Relaxed structures from a DFT study of an O vacancy holding one H in amorphous InGaZnO4 of low density (5.53 g/cm³)

They can include metastable forms and reference structures, such as a clean host or a free molecule. Learned potentials proposed many of the starting structures, and made any amorphous part.

A periodic cell (24 Ga, 1 H, 24 In, 95 O and 24 Zn atoms, charge -1), relaxed in r2SCAN:
168
Lattice="12.9385 0 0 0 12.9385 0 0 0 12.9385" pbc="T T T"
Zn 4.244 3.115 0.01
O 10.58 4.167 0.088
O 9.122 11.633 0.098
O 0.98 8.026 0.249
Ga 7.326 11.16 0.28
O 3.902 9.956 0.362
Ga 3.051 0.404 0.527
O 9.711 7.164 0.575
O 1.211 12.927 0.719
O 2.095 5.228 0.773
O 5.729 2.2 0.903
O 7.237 5.228 0.933
Ga 9.37 0.356 1.039
Zn 0.705 1.834 0.96
O 2.769 2.24 1.159
O 5.472 7.6 1.214
In 3.978 6.121 1.334
O 11.233 0.06 1.437
In 12.731 11.424 1.378
Zn 10.751 8.268 1.576
O 1.625 10.197 1.649
O 4.274 12.638 1.648
O 7.625 12.92 1.828
O 12.871 3.266 1.863
Zn 6.38 3.804 1.85
O 6.788 10.382 1.91
In 10.775 3.509 2.059
Ga 0.916 4.843 2.134
In 8.549 6.288 2.131
O 11.865 9.567 2.159
In 1.03 8.171 2.347
In 3.61 10.754 2.314
O 4.527 4.396 2.443
Ga 6.209 8.752 2.519
O 9.661 1.824 2.639
O 12.841 6.323 2.555
In 5.815 0.852 2.67
O 2.893 7.261 2.739
Ga 3.218 3.112 2.773
O 9.02 4.425 2.898
O 10.219 7.22 3.291
O 7.367 7.535 3.339
Zn 10.989 0.251 3.359
Zn 7.623 11.607 3.366
O 6.732 2.727 3.485
O 1.833 4.053 3.626
O 4.791 9.438 3.609
O 12.561 11.695 3.688
O 4.133 1.849 3.754
Ga 8.556 2.861 3.799
O 11.541 4.258 3.908
Ga 11.55 6.093 3.924
Ga 12.105 9.939 4.009
O 3.343 11.711 4.171
Zn 3.884 7.716 4.273
O 0.571 8.788 4.264
Zn 9.093 8.448 4.398
O 6.173 12.609 4.425
O 1.421 1.189 4.501
O 8.058 10.098 4.51
O 9.571 12.453 4.473
Ga 3.113 0.517 4.558
In 0.124 2.92 4.582
O 11.722 1.292 4.902
In 5.392 3.691 4.959
Zn 5.025 10.963 4.983
O 10.745 9.69 5.197
Zn 7.002 6.685 5.255
O 7.104 4.778 5.54
In 0.179 12.668 5.538
O 8.965 2.556 5.554
O 12.094 6.504 5.614
O 5.213 7.221 5.575
Ga 9.224 11.013 5.582
Zn 3.097 4.987 5.68
Zn 0.801 7.579 5.763
O 2.637 6.904 5.907
O 8.664 7.348 5.939
H 3.586 0.675 6.172
In 10.024 0.851 6.164
O 12.812 3.785 6.473
O 5.692 2.277 6.578
O 1.603 11.477 6.569
In 6.306 0.27 6.745
O 5.347 11.362 6.814
O 11.441 11.924 6.811
O 8.337 12.591 6.819
In 8.311 3.937 6.989
Ga 11.848 5.288 6.961
Ga 4.127 7.463 7.025
O 0.277 8.736 7.224
In 11.448 9.831 7.32
O 9.216 10.097 7.278
O 0.633 0.865 7.427
O 3.909 9.24 7.373
O 2.63 4.318 7.506
Ga 8.858 8.219 7.479
In 2.592 0.037 7.685
O 10.215 4.83 7.683
Zn 12.596 2.496 7.837
In 4.261 3.081 7.836
In 1.935 9.891 7.851
O 10.903 1.475 8.015
O 10.573 8.039 8.237
O 0.018 5.874 8.338
Zn 8.379 11.421 8.393
Ga 4.94 10.507 8.472
O 8.072 2.485 8.592
O 7.492 7.992 8.642
O 4.508 6.75 8.69
In 12.237 12.694 8.714
Ga 1.412 4.784 8.811
O 7.794 5.078 8.781
O 5.561 0.3 8.87
O 3.139 1.657 8.872
O 3.235 11.363 8.918
Zn 0.186 7.662 8.966
O 12.529 10.639 9.114
Zn 6.406 6.412 9.165
O 5.316 4.084 9.322
O 1.972 8.336 9.264
O 6.682 10.869 9.26
Ga 9.549 5.091 9.427
O 0.444 3.298 9.529
In 9.594 1.49 9.677
Ga 6.942 3.326 9.826
Ga 3.597 7.891 9.918
O 8.552 12.611 9.934
Ga 10.441 8.19 10.094
O 4.854 9.257 10.111
O 0.947 0.014 10.156
Ga 6.701 12.663 10.223
O 2.289 5.543 10.252
In 7.358 9.156 10.327
Zn 4.57 1.355 10.361
O 10.16 3.508 10.353
O 9.463 9.703 10.447
O 11.047 0.143 10.488
In 1.769 1.904 10.557
Zn 3.997 4.732 10.63
O 9.921 6.469 10.573
O 12.21 8.336 10.622
Zn 2.541 11.779 10.699
O 6.436 1.787 10.818
Ga 12.804 10.073 10.881
O 6.367 7.04 11.133
O 3.445 2.934 11.217
In 12.03 3.651 11.325
O 7.553 4.277 11.327
Zn 9.935 11.517 11.297
O 1.63 10.261 11.382
O 3.322 0.33 11.642
Zn 12.577 0.072 11.742
O 12.533 5.574 11.754
O 3.295 7.641 11.797
O 0.139 2.014 12.013
In 1.464 6.377 12.011
O 6.44 12.345 12.049
Ga 6.563 5.574 12.207
O 12.045 11.139 12.207
Zn 8.977 3.437 12.265
In 5.191 8.635 12.31
O 7.039 9.56 12.285
Zn 10.776 6.106 12.363
O 4.768 5.034 12.482
Zn 6.922 1.233 12.648
O 8.875 1.579 12.643
Ga 2.229 9.358 12.841

A periodic cell (24 Ga, 1 H, 24 In, 95 O and 24 Zn atoms, charge -1), relaxed in HSE06:
168
Lattice="12.9385 0 0 0 12.9385 0 0 0 12.9385" pbc="T T T"
Zn 4.227 3.1 0.026
O 10.539 4.181 0.08
O 9.104 11.612 0.074
O 1.012 8.018 0.245
Ga 7.319 11.13 0.265
O 3.909 9.921 0.372
Ga 3.03 0.382 0.539
O 9.724 7.172 0.585
O 2.104 5.244 0.772
O 1.195 12.928 0.76
Zn 0.717 1.848 0.926
O 5.72 2.177 0.919
O 7.226 5.205 0.937
Ga 9.354 0.312 1.036
O 2.764 2.219 1.162
O 5.463 7.571 1.203
In 3.98 6.096 1.353
In 12.725 11.425 1.39
O 11.186 0.011 1.481
Zn 10.779 8.252 1.607
O 1.636 10.192 1.643
O 4.261 12.62 1.649
O 12.817 3.331 1.66
O 7.629 12.9 1.835
Zn 6.358 3.786 1.863
O 6.78 10.343 1.881
In 10.763 3.494 2.038
Ga 0.887 4.824 2.093
In 8.559 6.265 2.094
O 11.907 9.554 2.173
In 1.077 8.149 2.333
In 3.613 10.742 2.311
O 4.504 4.368 2.439
Ga 6.201 8.722 2.499
O 12.868 6.331 2.55
In 5.809 0.837 2.668
O 9.665 1.838 2.674
O 2.921 7.247 2.743
Ga 3.201 3.087 2.78
O 9.045 4.437 2.905
O 10.242 7.167 3.281
O 7.364 7.494 3.307
Zn 7.581 11.559 3.347
Zn 10.969 0.282 3.388
O 6.733 2.726 3.506
O 1.766 3.981 3.56
O 4.802 9.439 3.596
O 12.578 11.696 3.704
O 4.116 1.824 3.756
Ga 8.56 2.886 3.813
O 11.612 4.231 3.85
Ga 11.587 6.061 3.909
Ga 12.217 9.925 4.005
O 3.317 11.704 4.162
Zn 3.879 7.743 4.286
Zn 9.078 8.344 4.348
O 0.671 8.777 4.252
O 8.228 10.064 4.375
O 6.165 12.569 4.369
O 1.406 1.186 4.547
Ga 3.089 0.504 4.562
In 0.126 2.91 4.641
O 9.593 12.466 4.561
O 11.713 1.3 4.935
In 5.388 3.673 4.975
Zn 4.999 11.009 4.984
O 10.885 9.64 5.213
Zn 6.992 6.657 5.253
Ga 9.44 10.893 5.447
O 9.002 2.624 5.563
O 7.087 4.76 5.571
O 12.115 6.475 5.601
O 5.219 7.225 5.574
In 0.148 12.673 5.556
Zn 3.153 5.027 5.74
Zn 0.803 7.578 5.77
O 2.658 6.93 5.932
O 8.634 7.367 5.948
H 3.568 0.657 6.186
In 9.979 0.881 6.186
O 12.801 3.79 6.5
O 5.603 2.273 6.596
O 1.576 11.486 6.577
In 6.266 0.32 6.837
O 5.343 11.413 6.816
O 11.441 11.909 6.824
In 8.327 3.97 7.007
Ga 11.853 5.301 6.98
Ga 4.157 7.492 7.029
O 8.273 12.85 6.963
O 0.299 8.754 7.23
O 9.207 10.158 7.189
O 3.95 9.273 7.339
O 0.611 0.862 7.442
In 11.48 9.844 7.357
O 2.625 4.329 7.533
Ga 8.842 8.286 7.455
In 2.557 0.044 7.687
O 10.223 4.848 7.699
In 1.983 9.887 7.799
Zn 12.587 2.5 7.865
In 4.225 3.084 7.878
O 10.901 1.475 8.016
O 10.546 8.102 8.22
O 0.031 5.899 8.338
Zn 8.354 11.482 8.309
Ga 4.944 10.545 8.467
O 8.07 2.538 8.617
O 7.501 8.039 8.638
O 4.533 6.776 8.684
In 12.219 12.695 8.716
Ga 1.401 4.793 8.83
O 7.801 5.112 8.778
O 5.52 0.291 8.928
O 3.111 1.649 8.876
O 3.221 11.368 8.896
Zn 0.228 7.687 8.976
O 12.472 10.655 9.146
Zn 6.433 6.451 9.179
O 2.018 8.355 9.22
O 6.693 10.896 9.227
O 5.298 4.067 9.342
Ga 9.543 5.082 9.442
O 0.44 3.312 9.544
In 9.58 1.489 9.639
Ga 6.922 3.325 9.848
Ga 3.624 7.914 9.91
O 8.547 12.62 9.934
O 0.936 0.015 10.146
Ga 10.436 8.201 10.077
O 4.876 9.28 10.092
Ga 6.708 12.67 10.235
O 2.285 5.54 10.264
In 7.349 9.205 10.304
Zn 4.548 1.339 10.399
O 10.17 3.496 10.354
O 9.451 9.7 10.439
O 11.026 0.145 10.47
In 1.749 1.901 10.548
O 9.94 6.477 10.555
O 12.205 8.347 10.607
Zn 3.984 4.717 10.657
Zn 2.522 11.775 10.68
O 6.43 1.784 10.835
Ga 12.792 10.081 10.896
O 6.35 7.023 11.146
O 3.421 2.913 11.228
O 7.553 4.284 11.322
Zn 9.887 11.533 11.255
In 12.018 3.653 11.364
O 1.625 10.251 11.374
Zn 12.553 0.066 11.719
O 3.296 0.309 11.66
O 12.544 5.564 11.777
O 3.307 7.645 11.764
O 0.122 1.997 11.981
In 1.476 6.369 12.018
O 6.44 12.328 12.047
Zn 8.968 3.41 12.249
Ga 6.551 5.559 12.216
O 12.066 11.147 12.23
Zn 10.767 6.108 12.348
In 5.191 8.609 12.306
O 7.02 9.546 12.257
O 4.764 5.012 12.499
Zn 6.918 1.211 12.663
O 8.863 1.57 12.686
Ga 2.233 9.367 12.836

A periodic cell (24 Ga, 24 In, 96 O and 24 Zn atoms), relaxed in r2SCAN:
168
Lattice="12.9385 0 0 0 12.9385 0 0 0 12.9385" pbc="T T T"
Zn 4.133 3.237 0.063
O 10.544 4.226 0.09
O 9.255 11.685 0.142
O 0.954 8.123 0.225
O 3.956 10.097 0.368
Ga 7.457 11.207 0.421
O 9.69 7.201 0.556
Ga 2.826 0.641 0.72
O 5.73 2.27 0.839
O 2.118 5.269 0.785
O 7.274 5.246 0.867
O 1.12 0.047 1.007
Ga 9.396 0.46 1.021
Zn 12.908 1.555 1.073
O 5.486 7.64 1.226
O 2.825 2.436 1.299
In 12.759 11.38 1.338
O 11.332 0.222 1.373
In 4.004 6.152 1.373
Zn 10.714 8.311 1.564
O 1.664 10.18 1.655
Zn 6.374 3.873 1.832
O 12.819 3.243 1.917
O 7.724 12.879 1.871
O 6.77 10.358 1.962
O 3.916 12.804 2.018
In 10.747 3.652 2.069
Ga 0.918 4.819 2.086
In 8.517 6.343 2.112
O 11.821 9.62 2.137
In 1.005 8.17 2.321
In 3.645 10.648 2.389
In 5.908 0.893 2.521
O 12.813 6.304 2.509
O 9.724 1.875 2.594
O 4.61 4.501 2.593
Ga 6.182 8.735 2.608
O 2.861 7.286 2.711
Ga 3.28 3.232 2.944
O 8.987 4.488 2.907
Zn 11.017 0.255 3.33
O 10.205 7.264 3.28
O 6.847 2.694 3.377
O 7.35 7.516 3.392
Zn 7.591 11.552 3.401
O 1.787 4.126 3.63
O 12.553 11.731 3.648
O 4.747 9.321 3.685
Ga 3.14 0.38 3.834
O 4.27 1.877 3.764
Ga 8.64 2.878 3.776
Ga 11.537 6.132 3.909
O 11.485 4.299 3.963
Ga 12.075 9.985 3.99
O 0.543 8.837 4.215
O 1.555 1.163 4.296
Zn 3.813 7.553 4.303
O 3.295 11.577 4.279
O 6.181 12.659 4.256
In 0.145 2.934 4.436
Zn 9.058 8.43 4.433
O 9.619 12.487 4.452
O 8.085 10.108 4.564
O 11.804 1.337 4.836
In 5.621 3.364 4.971
O 10.756 9.716 5.21
Zn 6.94 6.633 5.311
In 0.307 12.742 5.438
O 8.995 2.553 5.53
Zn 4.436 10.542 5.486
O 7.099 4.704 5.568
O 12.045 6.578 5.604
O 5.096 6.932 5.567
Ga 9.291 11.041 5.574
O 3.803 3.82 5.724
Zn 0.745 7.663 5.715
O 2.438 6.773 5.934
Zn 2.219 4.849 6.032
O 8.593 7.353 5.982
In 10.105 0.878 6.128
In 6.397 0.143 6.266
O 0.129 3.947 6.365
O 1.648 11.618 6.569
O 5.747 2.058 6.658
O 3.715 9.155 6.665
O 11.463 12.011 6.733
O 8.38 12.6 6.762
Ga 11.905 5.35 6.939
In 8.389 3.954 6.988
Ga 3.974 7.339 6.966
O 5.205 11.547 7.033
O 0.254 8.821 7.184
O 0.61 1.012 7.295
In 11.446 9.915 7.34
O 9.249 10.16 7.308
Ga 8.882 8.276 7.487
In 2.011 9.865 7.626
In 4.165 3.129 7.694
O 10.297 4.801 7.659
Zn 12.664 2.648 7.781
O 2.516 4.387 7.919
In 2.318 0.014 8.041
O 10.923 1.611 7.976
O 10.603 8.083 8.222
O 12.867 5.922 8.425
Zn 8.434 11.548 8.406
O 8.095 2.522 8.555
In 12.179 12.809 8.614
O 4.546 6.9 8.673
O 7.56 8.028 8.69
O 7.846 5.128 8.778
Ga 4.984 10.926 8.847
O 3.283 1.615 8.867
Zn 0.26 7.743 8.899
O 3.048 11.177 8.903
O 2.099 8.304 9.044
Ga 1.279 4.883 9.098
Zn 6.433 6.474 9.118
O 12.454 10.759 9.101
O 5.297 4.098 9.212
O 6.858 10.919 9.328
Ga 9.612 5.153 9.393
O 0.355 3.31 9.624
In 9.592 1.56 9.668
Ga 6.9 3.331 9.729
O 0.989 0.134 9.94
Ga 3.639 8.015 9.932
O 4.908 12.415 10.042
O 8.539 12.698 10.001
Ga 10.558 8.235 10.079
O 4.863 9.409 10.109
O 11.044 0.186 10.422
O 10.123 3.571 10.376
O 2.293 5.652 10.409
In 7.491 9.168 10.373
Zn 4.494 1.371 10.521
Zn 4.006 4.763 10.53
O 9.571 9.72 10.512
Ga 6.722 12.543 10.512
O 6.416 1.665 10.607
In 1.765 1.954 10.635
O 9.99 6.521 10.554
O 12.344 8.409 10.57
Ga 12.933 10.164 10.803
Zn 3.029 11.725 10.85
O 6.369 7.105 11.132
O 3.451 3 11.208
O 7.386 4.194 11.324
Zn 9.999 11.548 11.298
In 11.982 3.638 11.394
O 1.741 10.373 11.373
Zn 12.625 0.07 11.57
O 12.544 5.562 11.804
O 3.312 7.828 11.814
O 3.076 0.468 11.86
O 0.074 1.959 12.055
In 1.444 6.452 12.091
Zn 8.933 3.564 12.236
Ga 6.516 5.604 12.173
O 12.146 11.203 12.158
O 7.086 9.681 12.29
O 6.546 12.462 12.342
Zn 10.794 6.16 12.36
In 5.252 8.731 12.351
Zn 6.954 1.44 12.536
O 4.725 5.103 12.488
O 8.891 1.68 12.629
Ga 2.288 9.405 12.825

A periodic cell (24 Ga, 1 H, 24 In, 95 O and 24 Zn atoms, charge +1), relaxed in r2SCAN:
168
Lattice="12.9385 0 0 0 12.9385 0 0 0 12.9385" pbc="T T T"
O 4.807 4.975 0.042
O 9.191 11.602 0.018
O 10.434 4.231 0.11
O 1.049 8.151 0.261
Ga 7.399 11.158 0.36
O 4.051 9.878 0.532
Ga 3.059 0.508 0.581
O 9.654 7.212 0.616
O 1.237 0.03 0.774
O 5.623 2.107 0.804
O 7.446 5.004 0.825
O 2.168 5.201 0.803
Ga 9.404 0.344 0.928
Zn 0.613 1.805 1
O 2.724 2.328 1.208
O 11.264 0.109 1.371
O 5.588 7.487 1.432
In 12.78 11.45 1.369
O 12.788 3.416 1.522
Zn 6.163 3.757 1.621
In 4.027 6.099 1.647
Zn 10.722 8.294 1.624
O 1.691 10.254 1.654
O 4.233 12.633 1.669
O 7.708 12.791 1.739
O 6.845 10.246 1.937
In 10.777 3.568 2.067
Ga 0.865 4.851 2.108
In 8.505 6.255 2.137
O 11.905 9.572 2.16
In 1.028 8.256 2.35
In 3.667 10.762 2.413
In 5.856 0.822 2.497
O 12.85 6.383 2.5
O 9.683 1.851 2.573
Ga 6.227 8.712 2.728
O 4.562 4.362 2.833
Ga 3.185 3.023 2.901
O 2.8 7.202 2.867
O 9.128 4.506 3.06
Zn 10.993 0.299 3.3
O 6.798 2.706 3.319
O 10.226 7.222 3.31
Zn 7.705 11.49 3.291
O 1.745 4.001 3.535
O 7.377 7.443 3.482
Ga 8.582 2.858 3.731
O 4.737 9.309 3.747
O 12.544 11.749 3.651
O 4.214 1.773 3.781
O 11.704 4.263 3.87
Ga 11.579 6.103 3.888
Ga 12.134 9.991 4.003
O 6.293 12.57 4.149
O 0.64 8.896 4.271
O 3.365 11.652 4.275
O 1.481 1.182 4.382
Zn 3.798 7.561 4.404
Zn 9.089 8.352 4.465
O 8.178 10.07 4.518
O 9.634 12.482 4.469
In 0.217 2.91 4.609
Ga 3.176 0.489 4.73
In 5.493 3.585 4.743
O 11.77 1.352 4.873
O 10.835 9.695 5.245
Zn 6.93 6.65 5.378
Zn 4.453 10.472 5.401
O 8.928 2.548 5.51
Ga 9.391 10.994 5.538
In 0.221 12.709 5.481
O 12.098 6.556 5.583
O 6.957 4.717 5.668
O 5.107 7.087 5.702
O 3.73 3.787 5.804
Zn 0.756 7.712 5.761
H 4.805 1.458 6.045
O 8.61 7.304 6.044
In 10.105 0.91 6.14
O 2.483 6.86 6.101
In 6.614 12.897 6.105
Zn 2.244 4.936 6.258
O 5.637 1.859 6.397
O 0.233 4.013 6.462
O 1.558 11.505 6.553
O 5.393 11.402 6.824
O 11.481 11.98 6.815
O 8.485 12.614 6.822
In 8.403 3.987 6.953
Ga 11.901 5.392 6.958
Ga 4 7.435 7.125
O 3.869 9.314 7.123
O 0.281 8.777 7.273
O 9.228 10.141 7.283
In 2.797 0.136 7.373
O 0.742 0.986 7.38
In 11.477 9.885 7.373
Ga 8.863 8.276 7.52
In 4.106 3.014 7.681
O 10.294 4.811 7.651
Zn 12.688 2.608 7.776
O 10.997 1.603 7.948
In 1.881 10.025 7.907
O 2.578 4.43 8.166
O 10.576 8.089 8.252
O 12.819 5.984 8.446
Ga 4.917 10.544 8.437
Zn 8.489 11.504 8.416
O 8.14 2.484 8.493
O 7.469 8.107 8.683
In 12.366 12.767 8.652
O 7.858 5.098 8.833
O 4.493 6.754 8.813
O 3.306 11.488 8.843
O 3.364 1.522 8.934
Zn 0.265 7.768 9.012
O 5.335 3.957 9.059
O 12.699 10.695 9.1
Ga 1.129 4.902 9.189
Zn 6.508 6.491 9.248
O 2.092 8.429 9.216
O 6.609 11.234 9.246
Ga 9.65 5.128 9.418
In 9.711 1.575 9.637
O 0.254 3.325 9.608
Ga 6.95 3.302 9.641
Zn 3.821 4.927 9.838
O 4.996 9.316 9.893
O 8.664 12.681 9.943
Ga 3.659 8.019 10.022
O 0.983 0.053 10.141
Ga 10.458 8.26 10.107
In 7.287 9.38 10.271
O 11.134 0.177 10.404
O 6.327 1.514 10.414
In 1.727 1.958 10.418
O 10.135 3.564 10.394
O 2.164 5.809 10.399
O 9.447 9.788 10.369
Ga 6.89 12.661 10.435
O 9.942 6.528 10.569
O 12.242 8.432 10.632
Zn 2.611 11.933 10.633
Zn 4.478 1.713 10.678
Ga 12.937 10.141 10.892
O 3.274 3.271 11.023
O 6.268 6.911 11.222
O 7.24 3.981 11.332
Zn 10.061 11.534 11.254
O 1.776 10.364 11.39
In 11.939 3.63 11.549
Zn 12.62 0.112 11.718
O 3.276 0.521 11.687
O 12.505 5.581 11.855
O 3.402 7.823 11.851
O 0.181 2.014 12.003
Ga 6.453 5.407 12.235
In 1.414 6.463 12.16
O 7.026 9.607 12.248
O 12.116 11.186 12.185
O 6.467 12.367 12.17
Zn 8.806 3.523 12.361
Zn 10.721 6.164 12.388
In 5.334 8.489 12.548
Zn 6.895 1.321 12.603
O 8.831 1.593 12.56
Zn 3.38 3.675 12.868
Ga 2.377 9.439 12.854

A periodic cell (24 Ga, 1 H, 24 In, 95 O and 24 Zn atoms, charge +1), relaxed in HSE06:
168
Lattice="12.9385 0 0 0 12.9385 0 0 0 12.9385" pbc="T T T"
O 9.171 11.568 0.009
O 10.429 4.224 0.109
O 4.794 4.949 0.054
O 1.083 8.127 0.256
Ga 7.383 11.123 0.338
O 4.051 9.853 0.537
Ga 3.056 0.485 0.58
O 9.669 7.21 0.626
O 1.229 0.029 0.788
O 2.159 5.186 0.806
Ga 9.39 0.287 0.934
O 5.647 2.083 0.854
O 7.414 5.008 0.852
Zn 0.65 1.826 0.976
O 2.733 2.309 1.21
O 11.214 0.042 1.425
O 5.558 7.459 1.414
In 12.776 11.449 1.376
O 12.774 3.418 1.488
Zn 10.736 8.288 1.648
O 1.691 10.242 1.642
Zn 6.176 3.734 1.661
In 4.029 6.057 1.659
O 4.231 12.618 1.669
O 7.698 12.763 1.745
O 6.821 10.204 1.902
In 10.774 3.545 2.057
Ga 0.854 4.829 2.112
In 8.521 6.234 2.111
O 11.941 9.558 2.171
In 1.064 8.234 2.334
In 3.656 10.751 2.399
In 5.85 0.803 2.524
O 12.875 6.378 2.506
O 9.696 1.855 2.623
Ga 6.207 8.672 2.697
Ga 3.19 3.001 2.905
O 4.561 4.336 2.853
O 2.816 7.171 2.857
O 9.142 4.502 3.039
Zn 10.961 0.3 3.345
O 10.242 7.185 3.302
Zn 7.652 11.437 3.26
O 6.809 2.689 3.369
O 7.362 7.401 3.448
O 1.733 3.957 3.52
O 4.739 9.299 3.722
O 12.548 11.748 3.673
O 4.2 1.747 3.79
Ga 8.598 2.878 3.758
O 11.735 4.25 3.833
Ga 11.602 6.083 3.88
Ga 12.228 9.977 4
O 6.303 12.547 4.158
O 0.717 8.875 4.256
O 3.369 11.64 4.257
O 1.462 1.172 4.409
Zn 3.781 7.572 4.406
Zn 9.054 8.255 4.423
O 8.31 10.026 4.377
In 0.208 2.896 4.623
O 9.619 12.496 4.578
Ga 3.153 0.466 4.73
In 5.492 3.561 4.766
O 11.759 1.351 4.909
O 10.954 9.675 5.263
Zn 6.907 6.627 5.381
Zn 4.47 10.474 5.378
Ga 9.514 10.895 5.425
O 8.986 2.62 5.528
In 0.194 12.717 5.504
O 12.104 6.532 5.576
O 6.944 4.702 5.69
O 5.099 7.104 5.701
O 3.739 3.782 5.821
Zn 0.743 7.709 5.771
H 4.775 1.447 6.059
O 2.483 6.862 6.106
O 8.563 7.343 6.056
In 6.623 12.908 6.102
In 10.08 0.934 6.181
Zn 2.258 4.941 6.269
O 5.605 1.848 6.396
O 0.221 4.007 6.461
O 1.532 11.515 6.556
O 5.464 11.354 6.79
O 11.481 11.99 6.848
In 8.397 4.004 6.977
Ga 11.9 5.389 6.965
O 8.397 12.918 7.001
Ga 3.998 7.448 7.12
O 3.856 9.324 7.097
O 9.186 10.226 7.191
O 0.286 8.795 7.275
In 2.773 0.149 7.367
O 0.737 0.986 7.402
In 11.502 9.921 7.393
Ga 8.835 8.361 7.494
In 4.101 3.016 7.692
O 10.289 4.836 7.661
Zn 12.694 2.614 7.786
In 1.899 10.028 7.875
O 11.009 1.614 7.963
O 2.576 4.435 8.173
O 10.541 8.185 8.231
O 12.835 6 8.432
Ga 4.922 10.566 8.404
Zn 8.464 11.582 8.362
O 8.157 2.547 8.54
O 7.479 8.159 8.689
In 12.367 12.777 8.665
O 7.852 5.13 8.84
O 4.493 6.774 8.805
O 3.311 11.501 8.812
O 3.345 1.53 8.925
Zn 0.278 7.788 9.013
O 5.319 3.941 9.075
O 12.693 10.716 9.111
Ga 1.128 4.914 9.19
O 2.104 8.456 9.198
O 6.605 11.278 9.238
Zn 6.527 6.54 9.27
Ga 9.636 5.127 9.425
In 9.712 1.578 9.613
O 0.261 3.34 9.614
Ga 6.936 3.316 9.667
Zn 3.815 4.946 9.831
O 5.008 9.338 9.842
Ga 3.671 8.053 9.998
O 8.672 12.697 9.964
O 0.987 0.067 10.144
Ga 10.443 8.286 10.089
In 7.278 9.451 10.246
O 11.134 0.191 10.399
O 6.316 1.526 10.432
In 1.716 1.966 10.408
O 10.144 3.562 10.4
O 2.153 5.818 10.405
O 9.431 9.806 10.356
Ga 6.899 12.691 10.43
O 9.958 6.545 10.543
O 12.225 8.456 10.613
Zn 2.61 11.932 10.613
Zn 4.458 1.709 10.663
Ga 12.933 10.154 10.894
O 3.248 3.265 11.021
O 6.237 6.878 11.238
Zn 10.036 11.553 11.236
O 7.254 3.99 11.347
O 1.772 10.368 11.389
In 11.939 3.635 11.556
Zn 12.62 0.114 11.709
O 3.281 0.506 11.692
O 3.413 7.85 11.816
O 12.504 5.574 11.857
O 0.176 2.022 11.99
In 1.411 6.437 12.168
O 7 9.586 12.219
O 12.127 11.196 12.196
O 6.473 12.347 12.155
Zn 8.826 3.48 12.337
Ga 6.438 5.386 12.257
Zn 10.706 6.16 12.367
In 5.329 8.463 12.543
Zn 6.893 1.277 12.644
O 8.824 1.569 12.611
Ga 2.388 9.429 12.834
Zn 3.36 3.667 12.863
